Relaxed point defects in CuSbSe (Pnma)

Each is one defect in a periodic cell, named by the atoms that it adds and removes. Nearby atoms may have rearranged, and its site needn't be the most stable one. Unless it was free, the lattice is the bulk crystal's, which may come from another functional.

One Cu vacancy (Cu15Sb16Se16, charge -1), loosely relaxed in r2SCAN+rVV10:
47
Lattice="0 8.1958 -5.8287 0 -8.1958 -5.8287 -12.2533 0 0" pbc="T T T"
Sb -5.924 1.032 -10.66
Se -2.119 1.029 -10.747
Sb -11.888 1.015 -9.833
Se -8.341 1.02 -9.731
Cu -3.919 -3.083 -9.106
Cu -3.889 1.011 -9.112
Cu -8.331 -0.976 -8.401
Cu -8.33 3.025 -8.422
Se -3.96 -5.135 -7.823
Sb -0.2 -5.104 -7.762
Se -3.93 -1.037 -7.828
Sb -0.191 -0.974 -7.844
Sb -0.186 3.01 -7.839
Se -3.937 3.059 -7.833
Sb -6.377 -5.132 -6.803
Sb -6.348 -1.033 -6.808
Sb -6.355 3.079 -6.815
Se -10.106 -5.15 -6.683
Se -10.074 -1.005 -6.734
Se -10.062 3.072 -6.741
Cu -2.209 -5.112 -6.189
Cu -2.164 -1.004 -6.205
Cu -2.169 3.082 -6.215
Cu -2.213 7.19 -6.192
Cu -10.052 -3.082 -5.507
Cu -10.062 1.026 -5.454
Cu -10.047 5.148 -5.517
Se -2.176 -3.06 -4.931
Sb -5.926 1.03 -4.852
Se -2.173 1.033 -4.923
Sb -5.919 5.132 -4.851
Se -2.179 5.119 -4.937
Sb -5.919 -3.078 -4.848
Sb -12.028 -3.075 -3.883
Sb -12.03 5.106 -3.893
Se -8.328 -3.063 -3.819
Sb -12.044 1.015 -3.845
Se -8.329 1.02 -3.798
Se -8.327 5.133 -3.821
Cu -3.92 -3.081 -3.276
Cu -3.927 1.018 -3.279
Cu -8.416 -1.045 -2.496
Cu -8.404 3.084 -2.532
Se -3.961 -1.033 -1.998
Sb -0.204 -1.05 -1.935
Sb -6.373 -1.01 -0.968
Se -10.128 -0.951 -0.832

One Cu vacancy (Cu15Sb16Se16, charge -3), relaxed in r2SCAN+rVV10:
47
Lattice="0 8.1958 -5.8287 0 -8.1958 -5.8287 -12.2533 0 0" pbc="T T T"
Se -2.118 1.017 -10.68
Sb -6.068 1.048 -10.601
Sb -11.496 1.034 -9.925
Se -8.91 1.025 -9.413
Cu -3.908 -3.061 -9.182
Cu -3.953 1.025 -9.221
Cu -8.445 -1.009 -8.265
Cu -8.431 3.067 -8.269
Se -3.852 -5.093 -7.914
Se -3.968 -1.016 -7.888
Sb -0.179 -0.851 -7.935
Sb -0.187 2.899 -7.911
Se -3.952 3.058 -7.886
Sb -0.191 -5.086 -7.716
Sb -6.279 -5.254 -6.795
Se -10.042 -5.164 -6.752
Sb -6.365 -1.037 -6.82
Sb -6.354 3.096 -6.822
Se -10.179 -1.104 -6.603
Se -10.166 3.129 -6.609
Cu -2.163 -0.997 -6.307
Cu -2.165 3.065 -6.283
Cu -2.231 7.25 -6.168
Cu -2.228 -5.187 -6.146
Cu -10.075 1.007 -5.457
Cu -10.07 -3.194 -5.415
Cu -10.056 5.208 -5.43
Se -2.17 -3.044 -5.011
Se -2.139 1.017 -4.969
Se -2.169 5.106 -5.013
Sb -5.916 -3.131 -4.915
Sb -5.88 1.036 -4.88
Sb -5.917 5.192 -4.903
Sb -12.053 5.152 -3.865
Sb -12.06 -3.112 -3.849
Se -8.298 -3.099 -3.793
Sb -12.029 1.026 -3.816
Se -8.293 1.016 -3.838
Se -8.294 5.158 -3.792
Cu -3.915 -3.076 -3.357
Cu -3.869 1.014 -3.287
Cu -8.314 -1.043 -2.511
Cu -8.299 3.079 -2.547
Se -3.892 -1.063 -2.06
Sb -0.191 -1.05 -1.889
Se -10.061 -0.968 -0.881
Sb -6.306 -0.875 -0.937

One Cu vacancy (Cu15Sb16Se16, charge -2, atomic moments summing to 0.6 μB), relaxed in r2SCAN+rVV10:
47
Lattice="0 8.1958 -5.8287 0 -8.1958 -5.8287 -12.2533 0 0" pbc="T T T"
Se -2.121 1.019 -10.709
Sb -6.012 1.036 -10.581
Sb -11.574 1.018 -9.928
Se -8.714 1.039 -9.628
Cu -3.902 1.044 -9.16
Cu -3.913 -3.078 -9.131
Cu -8.404 -0.957 -8.354
Cu -8.395 3.012 -8.317
Se -3.952 -1.017 -7.867
Sb -0.152 -0.889 -7.928
Sb -0.159 2.92 -7.913
Se -3.936 3.082 -7.855
Se -3.935 -5.12 -7.847
Sb -0.211 -5.092 -7.731
Sb -6.346 -5.195 -6.768
Sb -6.367 -1.03 -6.829
Sb -6.35 3.084 -6.82
Se -10.085 -5.161 -6.715
Se -10.11 -1.059 -6.664
Se -10.118 3.114 -6.646
Cu -2.142 -0.995 -6.298
Cu -2.137 3.066 -6.267
Cu -2.218 7.226 -6.179
Cu -2.23 -5.157 -6.149
Cu -10.053 -3.141 -5.457
Cu -10.072 1.015 -5.452
Cu -10.052 5.201 -5.457
Se -2.164 -3.036 -4.981
Se -2.165 1.016 -4.954
Se -2.175 5.104 -4.976
Sb -5.923 -3.09 -4.881
Sb -5.909 1.027 -4.872
Sb -5.917 5.146 -4.867
Sb -12.038 -3.099 -3.871
Sb -12.043 5.12 -3.875
Se -8.31 -3.103 -3.789
Sb -12.046 1.02 -3.829
Se -8.311 1.01 -3.814
Se -8.308 5.147 -3.794
Cu -3.916 -3.06 -3.325
Cu -3.91 1.019 -3.285
Cu -8.354 -1.057 -2.501
Cu -8.346 3.076 -2.537
Se -3.945 -1.04 -2.018
Sb -0.207 -1.064 -1.92
Se -10.103 -0.952 -0.863
Sb -6.346 -0.951 -0.925

One Sb vacancy (Cu16Sb15Se16, charge -1), loosely relaxed in r2SCAN+rVV10:
47
Lattice="0 8.1958 -5.8287 0 -8.1958 -5.8287 -12.2533 0 0" pbc="T T T"
Sb -5.9 1.033 -10.606
Se -1.852 1.006 -10.556
Se -8.378 1.032 -9.638
Cu -3.778 1.025 -9.166
Cu -3.878 -3.114 -9.107
Cu -8.43 -1.03 -8.352
Cu -8.444 3.082 -8.347
Sb -0.233 -0.573 -7.95
Sb -0.236 2.55 -8.022
Se -3.954 -1.042 -7.852
Se -3.959 3.095 -7.862
Se -3.93 -5.145 -7.771
Sb -0.271 -5.072 -7.77
Se -10.115 -5.1 -6.757
Sb -6.349 -5.137 -6.769
Sb -6.373 -1.024 -6.825
Sb -6.38 3.08 -6.824
Se -10.201 -1.028 -6.715
Se -10.229 3.098 -6.738
Cu -2.135 -0.971 -6.285
Cu -2.113 3.051 -6.331
Cu -2.205 -5.217 -6.06
Cu -2.208 7.246 -6.063
Cu -9.722 -7.162 -5.714
Cu -10.073 1.038 -5.493
Cu -10.078 -3.086 -5.45
Cu -10.12 5.128 -5.436
Se -2.111 -3.033 -4.98
Se -2.145 5.054 -4.966
Sb -5.906 -3.047 -4.857
Sb -5.923 1.033 -4.865
Se -2.224 1.043 -4.914
Sb -5.906 5.111 -4.846
Sb -12.085 1.002 -3.87
Sb -12.039 -3.297 -3.838
Se -8.321 -3.059 -3.821
Se -8.334 1.034 -3.827
Se -8.332 5.128 -3.833
Sb -12.07 5.313 -3.824
Cu -3.872 -3.035 -3.308
Cu -3.934 1.028 -3.243
Cu -8.335 3.081 -2.554
Cu -8.341 -1.015 -2.546
Se -3.925 -1.015 -1.957
Sb -0.267 -1.114 -1.936
Se -10.114 -1.034 -0.912
Sb -6.345 -1.006 -0.942

One Sb vacancy (Cu16Sb15Se16, charge -3), relaxed in r2SCAN+rVV10:
47
Lattice="0 8.1958 -5.8287 0 -8.1958 -5.8287 -12.2533 0 0" pbc="T T T"
Sb -5.879 1.041 -10.66
Se -1.965 1.069 -10.74
Se -8.319 1.041 -9.656
Cu -3.784 1.015 -9.2
Cu -3.907 -3.067 -9.118
Sb -12.099 1.805 -9.069
Cu -8.339 -1.022 -8.386
Cu -8.395 3.111 -8.364
Se -3.914 -1.007 -7.859
Sb -0.2 -0.882 -7.917
Se -3.839 3.051 -7.863
Sb -0.22 -5.209 -7.802
Se -3.956 -5.121 -7.842
Se -10.237 3.076 -6.865
Sb -6.326 3.084 -6.891
Sb -6.36 -5.1 -6.761
Sb -6.339 -1.04 -6.8
Se -10.089 -5.13 -6.711
Se -10.095 -0.99 -6.739
Cu -2.108 -1.032 -6.273
Cu -2.206 -5.112 -6.186
Cu -2.122 7.231 -6.186
Cu -2.48 3.076 -5.952
Cu -10.096 5.093 -5.568
Cu -10.101 -3.028 -5.498
Cu -10.039 1.103 -5.531
Cu -10.355 -7.01 -5.106
Se -2.168 -3.03 -4.97
Se -2.132 0.993 -4.938
Sb -5.915 1.054 -4.888
Sb -5.904 5.118 -4.884
Se -2.129 5.145 -4.922
Sb -5.91 -3.035 -4.799
Sb -12.022 -3.42 -3.917
Sb -11.979 0.878 -3.862
Se -8.325 5.127 -3.863
Se -8.384 -3.008 -3.812
Se -8.33 1.034 -3.812
Sb -11.974 5.095 -3.828
Cu -3.872 -3.07 -3.264
Cu -3.908 1.025 -3.296
Cu -8.352 3.088 -2.548
Cu -8.44 -0.982 -2.448
Sb -0.208 -1.274 -2.015
Se -3.924 -1.013 -1.979
Sb -6.355 -0.994 -0.959
Se -10.183 -0.867 -0.761

One Sb vacancy (Cu16Sb15Se16, charge -5), loosely relaxed in r2SCAN+rVV10:
47
Lattice="0 8.1958 -5.8287 0 -8.1958 -5.8287 -12.2533 0 0" pbc="T T T"
Cu -10.321 1.05 -10.874
Se -1.991 1.038 -10.804
Sb -5.883 1.002 -10.74
Se -8.273 1.032 -9.595
Se -9.098 -3.06 -9.35
Cu -3.815 1.032 -9.255
Cu -4.158 -3.012 -9.196
Sb -12.145 1.551 -9.125
Cu -8.463 -1.005 -8.27
Cu -8.334 3.105 -8.3
Se -3.977 -5.091 -7.896
Se -3.949 -0.974 -7.881
Sb -0.167 -1.017 -7.912
Se -3.766 3.046 -7.923
Sb -0.198 -5.163 -7.842
Se -10.255 3.033 -6.91
Sb -6.251 3.289 -6.859
Sb -6.373 -5.075 -6.788
Sb -6.362 -1.009 -6.812
Se -10.172 -5.21 -6.563
Se -10.17 -0.949 -6.557
Cu -2.202 -5.127 -6.254
Cu -2.126 -1.025 -6.316
Cu -2.105 7.149 -6.164
Cu -2.477 3.14 -5.977
Cu -10.028 5.129 -5.853
Cu -10.178 -3.056 -5.393
Cu -10.023 1.183 -5.409
Se -2.089 -3.044 -5.037
Se -2.027 1.037 -5.05
Sb -5.865 1.149 -4.973
Sb -5.845 -3.016 -4.808
Se -2.301 5.148 -4.841
Sb -6.246 5.191 -4.794
Sb -11.855 5.086 -3.97
Se -8.353 -3.039 -3.838
Sb -11.967 0.842 -3.769
Se -8.222 1.102 -3.797
Sb -12.039 -3.494 -3.738
Cu -3.823 1.09 -3.43
Cu -3.763 -3.061 -3.3
Cu -8.211 -0.99 -2.542
Cu -8.463 3.104 -2.426
Se -3.7 -0.94 -2.135
Sb -0.059 -1.336 -1.842
Sb -6.161 -1.119 -1.01
Se -9.93 -0.805 -0.844

One Sb vacancy (Cu16Sb15Se16, charge -2, atomic moments summing to 0.6 μB), relaxed in r2SCAN+rVV10:
47
Lattice="0 8.1958 -5.8287 0 -8.1958 -5.8287 -12.2533 0 0" pbc="T T T"
Sb -5.87 1.035 -10.662
Se -1.975 1.058 -10.723
Se -8.3 1.015 -9.648
Cu -3.791 1.036 -9.171
Sb -12.026 1.699 -9.228
Cu -3.913 -3.074 -9.106
Cu -8.367 -1.051 -8.378
Cu -8.435 3.074 -8.34
Se -3.937 -1.01 -7.855
Sb -0.198 -0.811 -7.859
Se -3.942 -5.127 -7.835
Sb -0.197 -5.126 -7.791
Se -3.869 3.07 -7.847
Se -10.312 3.066 -6.889
Sb -6.344 3.081 -6.878
Sb -6.342 -5.105 -6.766
Sb -6.351 -1.042 -6.801
Se -10.062 -5.119 -6.724
Se -10.112 -1.023 -6.702
Cu -2.149 -1.014 -6.254
Cu -2.199 -5.122 -6.175
Cu -2.126 7.234 -6.188
Cu -2.521 3.089 -5.941
Cu -10.09 5.069 -5.573
Cu -10.035 1.112 -5.546
Cu -10.129 -3.066 -5.424
Cu -10.249 -7.065 -5.22
Se -2.146 -3.036 -4.966
Sb -5.914 1.048 -4.892
Se -2.142 1.009 -4.93
Sb -5.907 5.116 -4.882
Se -2.149 5.16 -4.921
Sb -5.913 -3.041 -4.804
Sb -11.99 0.951 -3.873
Se -8.328 5.112 -3.872
Sb -11.999 5.177 -3.862
Sb -12.061 -3.409 -3.821
Se -8.353 -3.036 -3.797
Se -8.318 1.04 -3.834
Cu -3.866 -3.058 -3.271
Cu -3.916 1.02 -3.29
Cu -8.328 3.082 -2.557
Cu -8.409 -0.984 -2.484
Sb -0.194 -1.209 -1.995
Se -3.921 -1.011 -1.977
Sb -6.347 -0.997 -0.961
Se -10.14 -0.909 -0.794

One Se vacancy (Cu16Sb16Se15, charge -2), relaxed in r2SCAN+rVV10:
47
Lattice="0 8.1958 -5.8287 0 -8.1958 -5.8287 -12.2533 0 0" pbc="T T T"
Se -2.436 1.017 -10.739
Sb -12.186 1.03 -9.8
Sb -6.887 1.069 -9.757
Cu -4.316 1.034 -9.203
Cu -3.878 -3.094 -9.014
Cu -8.122 -0.916 -8.522
Cu -8.134 2.99 -8.504
Se -4.023 -5.187 -7.825
Sb -0.261 -5.145 -7.776
Se -3.899 -0.999 -7.82
Sb -0.136 -1.03 -7.825
Se -3.904 3.033 -7.807
Sb -0.155 3.1 -7.826
Se -9.929 -0.97 -6.871
Se -9.948 3.03 -6.867
Se -10.043 -5.036 -6.771
Sb -6.28 -1.063 -6.775
Sb -6.275 3.221 -6.742
Sb -6.428 -5.661 -6.639
Cu -2.294 -5.129 -6.181
Cu -2.127 -1.026 -6.212
Cu -2.138 3.119 -6.199
Cu -2.355 7.194 -6.202
Cu -10.47 -7.192 -5.859
Cu -9.948 -2.973 -5.473
Cu -9.97 1.027 -5.518
Cu -9.89 4.998 -5.443
Sb -5.828 -3.305 -4.987
Se -2.09 1.03 -4.969
Se -2.144 -3.082 -4.923
Sb -5.813 1.071 -4.869
Se -2.135 5.141 -4.895
Sb -5.739 5.391 -4.913
Se -8.176 -3.066 -3.853
Sb -11.987 -3.011 -3.896
Sb -11.965 1.005 -3.862
Se -8.234 0.993 -3.876
Sb -11.959 5.074 -3.889
Se -8.108 5.122 -3.82
Cu -3.953 -3.126 -3.289
Cu -3.817 0.971 -3.266
Cu -8.262 3.04 -2.558
Cu -8.222 -1.041 -2.504
Se -4.065 -1.07 -2.025
Sb -0.286 -1.005 -1.93
Se -10.042 -1.136 -0.945
Sb -6.428 -0.475 -0.764

One Se vacancy (Cu16Sb16Se15, charge -4), loosely relaxed in r2SCAN+rVV10:
47
Lattice="0 8.1958 -5.8287 0 -8.1958 -5.8287 -12.2533 0 0" pbc="T T T"
Se -2.566 1.011 -10.764
Sb -11.557 1.082 -10.149
Sb -7.059 1.018 -9.591
Cu -4.405 0.967 -9.265
Cu -3.88 -3.197 -9.159
Cu -8.295 3.072 -8.492
Cu -8.216 -1.043 -8.449
Sb -0.098 -0.819 -8.102
Sb -0.156 2.935 -8.093
Se -4.251 -5.188 -7.905
Se -3.978 -1.074 -7.947
Se -3.978 2.974 -7.894
Sb -0.363 -5.165 -7.548
Sb -6.317 -1.275 -6.796
Se -10.017 -0.908 -6.818
Se -10.085 3.097 -6.797
Sb -6.363 3.065 -6.786
Se -9.782 -4.904 -6.694
Sb -6.886 -5.747 -6.417
Cu -2.103 -0.957 -6.421
Cu -2.101 3.071 -6.377
Cu -2.608 -5.212 -6.238
Cu -2.344 7.224 -6.209
Cu -10.061 5.103 -5.46
Cu -9.949 -2.871 -5.412
Cu -10.048 1.093 -5.427
Se -2.154 -3.051 -5.129
Se -2.091 1.026 -5.033
Se -2.109 5.066 -5.008
Sb -5.797 5.191 -4.981
Sb -6.006 -3.461 -4.913
Sb -5.858 0.899 -4.918
Cu -9.18 -6.273 -4.834
Sb -12.034 -2.991 -3.944
Se -8.196 5.105 -3.905
Se -8.247 0.916 -3.82
Sb -12.003 4.992 -3.764
Se -8.252 -2.882 -3.692
Sb -12.039 1.075 -3.739
Cu -3.922 -3.231 -3.466
Cu -3.846 1.008 -3.332
Cu -8.325 3.038 -2.764
Se -3.865 -1.174 -2.248
Cu -8.043 -1.02 -2.153
Sb -0.208 -1.044 -1.849
Se -10.038 -0.982 -0.803
Sb -6.001 -0.597 -0.698

One interstitial Cu atom (Cu17Sb16Se16, charge +1), loosely relaxed in r2SCAN+rVV10:
49
Lattice="0 8.1958 -5.8287 0 -8.1958 -5.8287 -12.2533 0 0" pbc="T T T"
Se -2.157 1.019 -10.761
Sb -5.928 1.047 -10.738
Sb -12.011 1.016 -9.696
Se -8.305 1.029 -9.645
Cu -3.922 -3.074 -9.129
Cu -3.937 0.961 -9.092
Cu -8.342 -1.017 -8.382
Cu -8.353 3.072 -8.396
Se -3.988 -5.123 -7.865
Sb -0.224 -5.129 -7.801
Se -3.958 -1.052 -7.844
Sb -0.218 -1.034 -7.772
Se -3.918 3.059 -7.754
Sb -0.202 3.071 -7.785
Sb -6.432 -5.13 -6.886
Sb -6.35 -1.027 -6.809
Sb -6.369 3.06 -6.808
Se -10.093 -5.129 -6.736
Se -10.074 -1.031 -6.729
Se -10.069 3.073 -6.73
Cu -2.239 -5.13 -6.239
Cu -2.226 -1.011 -6.202
Cu -2.21 7.17 -6.203
Cu -2.129 3.066 -6.14
Cu -10.033 -7.184 -5.473
Cu -10.04 -3.092 -5.473
Cu -10.051 1.013 -5.483
Cu -10.05 5.113 -5.477
Sb -5.929 -3.1 -4.885
Se -2.182 -3.082 -4.933
Sb -5.918 1.02 -4.869
Se -2.176 1.003 -4.927
Sb -5.913 5.108 -4.866
Se -2.179 5.129 -4.937
Cu -4.037 -5.086 -4.469
Sb -12.024 -3.079 -3.876
Sb -12.033 1.011 -3.886
Sb -12.039 5.12 -3.885
Se -8.316 -3.07 -3.812
Se -8.32 1.014 -3.843
Se -8.317 5.149 -3.84
Cu -3.928 1.04 -3.307
Cu -3.93 -2.997 -3.229
Cu -8.342 -1.02 -2.558
Cu -8.422 3.076 -2.637
Se -3.948 -0.985 -2.005
Sb -0.212 -1.024 -1.948
Sb -6.35 -1.044 -0.986
Se -10.07 -1.028 -0.903

One interstitial Cu atom (Cu17Sb16Se16, charge -1), loosely relaxed in r2SCAN+rVV10:
49
Lattice="0 8.1958 -5.8287 0 -8.1958 -5.8287 -12.2533 0 0" pbc="T T T"
Se -2.339 0.966 -10.675
Sb -5.994 1.214 -10.658
Sb -12.109 1.046 -9.805
Se -8.479 0.955 -9.514
Cu -3.807 -3.067 -9.248
Cu -4.048 1.036 -8.993
Cu -8.446 3.11 -8.469
Cu -8.382 -1.127 -8.263
Se -4.063 -1.088 -7.88
Sb -0.215 -1.031 -7.874
Sb -0.255 3.077 -7.811
Sb -0.481 -5.126 -7.696
Se -3.964 3.085 -7.745
Sb -5.855 -5.156 -7.012
Se -9.98 -5.105 -6.797
Sb -6.406 3.063 -6.813
Sb -6.393 -1.122 -6.691
Se -10.141 -1.015 -6.667
Se -10.123 3.078 -6.718
Cu -2.231 -1.09 -6.357
Cu -2.207 7.267 -6.33
Cu -2.194 3.064 -6.13
Cu -2.465 -5.118 -5.889
Cu -10.011 -7.124 -5.507
Cu -10.005 -3.126 -5.462
Cu -10.037 1.033 -5.436
Cu -10.018 5.095 -5.427
Cu -7.982 -5.128 -5.329
Se -2.1 0.911 -5.065
Se -2.069 5.222 -5.083
Sb -5.976 -3.275 -4.857
Se -2.321 -2.999 -4.877
Sb -5.904 1.023 -4.851
Sb -5.901 5.101 -4.842
Sb -12.111 -3.085 -3.96
Sb -12.038 1.108 -3.869
Sb -12.021 5.044 -3.853
Se -8.291 1.07 -3.786
Se -8.28 5.089 -3.768
Se -8.43 -2.936 -3.692
Cu -3.838 1.01 -3.391
Cu -4.035 -3.066 -3.2
Cu -8.35 -0.881 -2.399
Cu -8.085 3.059 -2.388
Se -3.116 3.073 -2.395
Se -4.042 -0.978 -2.024
Sb -0.213 -0.998 -2.042
Se -10.137 -1.038 -0.836
Sb -6.371 -0.952 -0.831

One interstitial Cu atom (Cu17Sb16Se16, charge -3), loosely relaxed in r2SCAN+rVV10:
49
Lattice="0 8.1958 -5.8287 0 -8.1958 -5.8287 -12.2533 0 0" pbc="T T T"
Se -2.209 1.062 -10.768
Sb -6.252 0.631 -10.18
Sb -11.714 1.173 -9.836
Cu -3.949 1.037 -9.164
Se -9.165 1.096 -9.208
Cu -3.864 -3.065 -9.111
Cu -8.409 -1.004 -8.273
Cu -8.429 3.184 -8.245
Sb -0.241 -0.825 -7.871
Se -4.001 -5.093 -7.805
Se -3.96 -1.018 -7.845
Se -3.967 3.078 -7.836
Sb -0.245 3.117 -7.825
Sb -0.27 -4.99 -7.725
Se -9.869 -4.984 -6.874
Sb -6.365 -1.188 -6.786
Sb -6.363 2.924 -6.78
Sb -6.908 -5.833 -6.59
Se -10.206 -1.083 -6.621
Se -10.192 3.223 -6.591
Cu -2.268 -5.036 -6.171
Cu -2.195 -0.95 -6.233
Cu -2.215 3.13 -6.198
Cu -2.199 7.255 -6.249
Cu -9.404 -7.028 -5.772
Cu -4.414 -6.281 -5.687
Cu -10.125 1.05 -5.52
Cu -10.021 5.257 -5.351
Cu -9.952 -3.135 -5.348
Sb -5.918 -3.511 -5.131
Se -2.171 1.075 -4.965
Sb -5.75 5.068 -5.013
Se -2.151 5.191 -4.989
Se -2.106 -2.982 -4.943
Sb -5.829 0.873 -4.86
Se -8.294 0.987 -3.966
Se -8.129 5.249 -3.882
Sb -11.973 -2.987 -3.81
Se -8.15 -3.043 -3.779
Sb -12.034 1.188 -3.807
Sb -12.039 5.216 -3.807
Cu -3.998 -3.152 -3.453
Cu -3.843 1.073 -3.23
Cu -8.393 3.118 -2.945
Cu -8.147 -0.984 -2.549
Se -3.849 -1.09 -2.155
Sb -0.123 -0.882 -1.903
Se -9.906 -0.968 -0.931
Sb -6.17 -0.858 -0.94

One interstitial Sb atom (Cu16Sb17Se16, charge +1), loosely relaxed in r2SCAN+rVV10:
49
Lattice="0 8.1958 -5.8287 0 -8.1958 -5.8287 -12.2533 0 0" pbc="T T T"
Se -2.187 0.976 -10.554
Sb -5.878 0.878 -10.437
Sb -12.004 1.066 -9.623
Se -8.336 0.904 -9.433
Cu -3.959 -3.073 -9.153
Cu -3.872 0.958 -8.866
Cu -8.358 3.068 -8.378
Cu -8.498 -1.149 -8.243
Se -3.208 -5.07 -7.917
Se -3.963 3.079 -7.766
Se -3.963 -1.129 -7.721
Sb -0.241 -1.014 -7.74
Sb -0.233 3.08 -7.652
Sb -0.274 -5.123 -7.627
Sb -6.397 -1.229 -6.791
Sb -6.365 3.074 -6.763
Se -10.03 -5.117 -6.736
Se -10.073 3.1 -6.682
Se -10.17 -1.103 -6.575
Cu -2.201 7.254 -6.153
Sb -7.031 -5.261 -6.103
Cu -2.192 -1.048 -6.128
Cu -2.256 3.099 -6.093
Cu -2.198 -5.13 -5.801
Cu -10.155 1.018 -5.477
Cu -9.981 -7.125 -5.358
Cu -10.135 5.137 -5.41
Cu -10.012 -3.163 -5.318
Sb -5.943 5.298 -5.001
Sb -5.97 0.906 -4.919
Se -2.243 0.998 -4.925
Se -2.185 5.198 -4.949
Se -2.158 -3.022 -4.768
Sb -5.874 -3.1 -4.729
Se -8.398 0.996 -3.883
Sb -12.118 1.082 -3.831
Sb -12.101 5.097 -3.782
Se -8.33 5.169 -3.848
Sb -12.015 -3.079 -3.744
Se -8.289 -2.992 -3.652
Cu -3.989 1.106 -3.266
Cu -3.887 -3.026 -3.119
Cu -8.482 3.08 -2.743
Sb -5.737 3.08 -2.746
Cu -8.502 -0.935 -2.495
Sb -0.229 -0.975 -1.909
Se -3.948 -0.94 -1.948
Sb -6.4 -0.817 -1.045
Se -10.133 -0.974 -0.783

One interstitial Sb atom (Cu16Sb17Se16, charge +3), loosely relaxed in r2SCAN+rVV10:
49
Lattice="0 8.1958 -5.8287 0 -8.1958 -5.8287 -12.2533 0 0" pbc="T T T"
Se -2.333 1.076 -10.816
Sb -5.79 0.984 -10.726
Sb -0.011 0.873 -9.704
Se -8.17 0.9 -9.641
Cu -3.86 -3.089 -9.119
Cu -3.901 1.037 -9.035
Cu -8.322 -1.142 -8.374
Cu -8.236 3.058 -8.232
Se -3.964 -5.145 -7.911
Se -3.918 -1.044 -7.88
Sb -0.257 -5.126 -7.817
Se -3.939 3.075 -7.822
Sb -0.334 3.084 -7.792
Sb -0.248 -1.143 -7.694
Se -10.021 -5.129 -6.937
Sb -6.307 -1.013 -6.86
Sb -6.308 -5.126 -6.783
Se -10.051 -0.976 -6.768
Se -10.143 3.079 -6.678
Sb -6.272 3.072 -6.709
Cu -2.264 -5.102 -6.266
Cu -2.289 -1.02 -6.155
Cu -2.267 7.217 -6.17
Cu -2.276 3.101 -6.102
Cu -10.104 -7.321 -5.457
Cu -10.035 -2.982 -5.504
Cu -9.992 1.03 -5.489
Cu -10.021 5.107 -5.468
Se -2.302 -3.101 -4.991
Sb -5.816 -3.031 -4.907
Sb -5.825 0.978 -4.867
Se -2.128 1.02 -4.945
Sb -5.834 5.161 -4.864
Se -2.139 5.162 -4.944
Sb -10.109 -5.137 -4.094
Sb -12.223 -2.922 -3.886
Sb -11.988 1.045 -3.896
Se -8.24 1.054 -3.886
Sb -12.011 5.107 -3.878
Se -8.251 5.117 -3.884
Se -8.184 -2.931 -3.794
Cu -3.854 0.997 -3.29
Cu -3.905 -3.102 -3.249
Cu -8.179 3.083 -2.661
Cu -8.316 -0.874 -2.529
Se -3.913 -1.046 -2.053
Sb -0.239 -0.898 -1.882
Sb -6.298 -1.043 -1.021
Se -10.058 -1.079 -0.936

One interstitial Sb atom (Cu16Sb17Se16, charge -1), relaxed in r2SCAN+rVV10:
49
Lattice="0 8.1958 -5.8287 0 -8.1958 -5.8287 -12.2533 0 0" pbc="T T T"
Sb -5.791 1.037 -10.684
Se -8.258 1.091 -9.839
Sb -11.178 -0.702 -9.674
Cu -3.776 0.995 -9.131
Cu -3.984 -2.934 -8.911
Cu -8.641 -0.921 -8.633
Sb -1.172 0.629 -8.562
Cu -8.228 2.983 -8.382
Sb -0.289 -4.667 -7.998
Se -4.014 -5.099 -7.924
Se -3.918 3.096 -7.905
Se -3.861 -0.951 -7.648
Sb -0.245 3.218 -7.565
Sb -11.767 -1.825 -7.074
Sb -6.455 -1.035 -6.966
Sb -6.353 -5.145 -6.775
Se -10.014 2.789 -6.814
Sb -6.285 3.083 -6.783
Se -10.266 -5.242 -6.673
Cu -2.253 -4.885 -6.317
Se -9.355 -0.978 -6.286
Cu -1.745 -0.85 -6.302
Cu -2.391 7.316 -6.247
Cu -2.402 3.163 -6.038
Cu -9.814 -7.386 -5.804
Cu -9.634 4.893 -5.825
Cu -9.937 -3.206 -5.41
Se -2.22 -6.977 -5.234
Cu -10.033 1.026 -5.178
Sb -5.882 -3.025 -4.96
Se -2.134 -2.937 -4.958
Sb -5.865 0.948 -4.959
Se -2.517 5.293 -4.961
Se -2.06 1.091 -4.88
Sb -12.171 4.973 -4.787
Sb -5.917 5.129 -4.776
Se -8.175 -3.158 -3.759
Sb -12.016 -3.104 -3.843
Se -8.389 5.115 -3.822
Se -8.138 1.196 -3.723
Sb -12.002 1.112 -3.645
Cu -3.907 -3.073 -3.36
Cu -3.897 1.066 -3.357
Cu -8.138 -0.97 -2.76
Cu -8.451 3.182 -2.379
Se -3.975 -1.009 -2.16
Sb -0.206 -1.094 -1.834
Se -9.9 -1.215 -1.173
Sb -6.29 -1.016 -0.963

One interstitial Sb atom (Cu16Sb17Se16, charge -3), loosely relaxed in r2SCAN+rVV10:
49
Lattice="0 8.1958 -5.8287 0 -8.1958 -5.8287 -12.2533 0 0" pbc="T T T"
Se -2.185 0.995 -10.622
Sb -11.828 1.048 -9.796
Cu -3.831 -3.044 -9.25
Se -9.064 0.891 -9.149
Cu -3.864 1.064 -8.958
Cu -8.466 -1.169 -8.156
Cu -8.545 3.072 -8.207
Se -4.073 -1.041 -7.94
Sb -0.284 -0.989 -7.865
Se -3.985 3.092 -7.772
Sb -0.164 3.062 -7.828
Sb -0.494 -5.129 -7.701
Sb -5.903 -5.125 -7.384
Se -10.067 -5.11 -7.061
Sb -6.443 3.084 -6.831
Sb -6.419 -1.151 -6.728
Se -10.265 -1.152 -6.574
Se -10.206 3.078 -6.451
Cu -2.298 -1.168 -6.313
Cu -2.267 7.327 -6.285
Cu -2.147 3.07 -6.217
Cu -2.468 -5.14 -5.923
Cu -9.711 -6.966 -5.62
Cu -9.789 -3.273 -5.576
Cu -10.118 0.923 -5.398
Cu -10.131 5.219 -5.378
Sb -5.487 -3.305 -5.181
Sb -5.513 -6.9 -5.146
Se -2.137 0.912 -5.106
Se -2.128 5.22 -5.115
Sb -7.738 -5.081 -4.954
Sb -5.911 0.998 -4.922
Sb -5.908 5.152 -4.873
Se -2.189 -3.057 -4.841
Sb -11.856 -3.097 -3.934
Se -8.297 0.968 -3.847
Sb -12.105 1.069 -3.826
Sb -12.116 5.07 -3.809
Se -8.31 5.175 -3.836
Cu -3.869 0.967 -3.43
Se -9.078 -2.93 -3.287
Cu -3.846 -3.077 -3.148
Cu -8.202 3.068 -2.725
Se -3.217 3.051 -2.404
Cu -8.407 -0.872 -2.316
Se -4.046 -1.005 -2.076
Sb -0.268 -1.027 -2.014
Sb -6.384 -0.894 -0.858
Se -10.233 -0.9 -0.74
